Relaxed structures: P63/mmc Dy(0001) on P63/mmc WS2(0001)

3 cells of Dy(0001) on 4 of WS2(0001), with [01-10] along [11-20]; the film is strained by +1.0% and +1.0% in the plane and −0.8% along its normal. The learned potential PET-MAD placed the film on the substrate, for up to three pairs of terminations. DFT then relaxed up to 6 Å on each side of the interface, with the rest of the substrate held and the rest of the film rigid, and the same atoms of each slab alone.

The interface (Dy15S32W16), relaxed in r2SCAN+rVV10:
63
Lattice="6.3348 0 0 -3.1674 5.4861 0 0 0 50.4" pbc="T T F"
S 1.585 0.913 7.555
S 4.752 0.913 7.555
S 0.001 3.656 7.555
S 3.169 3.656 7.555
W -0.001 1.827 9.116
W 3.167 1.827 9.116
W -1.584 4.57 9.116
W 1.583 4.57 9.116
S 1.584 0.914 10.679
S 4.751 0.914 10.679
S 0 3.657 10.679
S 3.168 3.657 10.679
S 0 1.829 13.731
S 3.167 1.829 13.731
S -1.584 4.572 13.731
S 1.584 4.572 13.731
W 1.584 0.914 15.293
W 4.751 0.914 15.293
W 0 3.657 15.293
W 3.167 3.657 15.293
S 0 1.829 16.855
S 3.167 1.829 16.855
S -1.584 4.572 16.855
S 1.584 4.572 16.855
S 1.584 0.914 19.941
S 4.751 0.914 19.941
S 0 3.657 19.941
S 3.167 3.657 19.941
W 0 1.829 21.503
W 3.167 1.829 21.503
W -1.584 4.572 21.503
W 1.584 4.572 21.503
S 1.584 0.914 23.065
S 4.751 0.914 23.065
S 0 3.657 23.065
S 3.167 3.657 23.065
S 1.585 4.577 26.106
S 0.019 1.821 26.157
S 3.147 1.825 26.155
S -1.581 4.598 26.153
W 1.587 0.916 27.749
W 4.747 0.895 27.682
W 0.024 3.674 27.682
W 3.15 3.679 27.682
S 1.585 4.577 29.26
S -0.039 1.856 29.351
S 3.207 1.859 29.36
S -1.582 4.528 29.359
Dy 1.583 0.92 31.438
Dy 4.741 2.743 31.641
Dy 1.586 4.573 31.981
Dy -0.469 1.004 34.444
Dy 2.678 2.68 34.449
Dy -0.615 4.605 34.436
Dy 1.581 0.927 37.202
Dy -1.587 2.756 37.202
Dy 1.581 4.584 37.202
Dy 5.801 0.92 40.043
Dy 2.634 2.749 40.043
Dy -0.533 4.578 40.043
Dy 1.58 0.914 42.763
Dy 4.748 2.743 42.763
Dy 1.58 4.571 42.763

The strained slab of P63/mmc Dy(0001) alone (Dy15), relaxed in r2SCAN+rVV10:
15
Lattice="6.3348 0 0 -3.1674 5.4861 0 0 0 25.6" pbc="T T F"
Dy 1.585 0.925 7.303
Dy -1.583 2.754 7.305
Dy 1.585 4.582 7.303
Dy -0.519 0.94 10.008
Dy 2.647 2.769 10.008
Dy -0.52 4.599 10.008
Dy 1.59 0.938 12.807
Dy -1.577 2.767 12.807
Dy 1.59 4.595 12.807
Dy -0.524 0.931 15.648
Dy 2.643 2.76 15.648
Dy -0.524 4.589 15.648
Dy 1.589 0.925 18.368
Dy -1.578 2.754 18.368
Dy 1.589 4.582 18.368
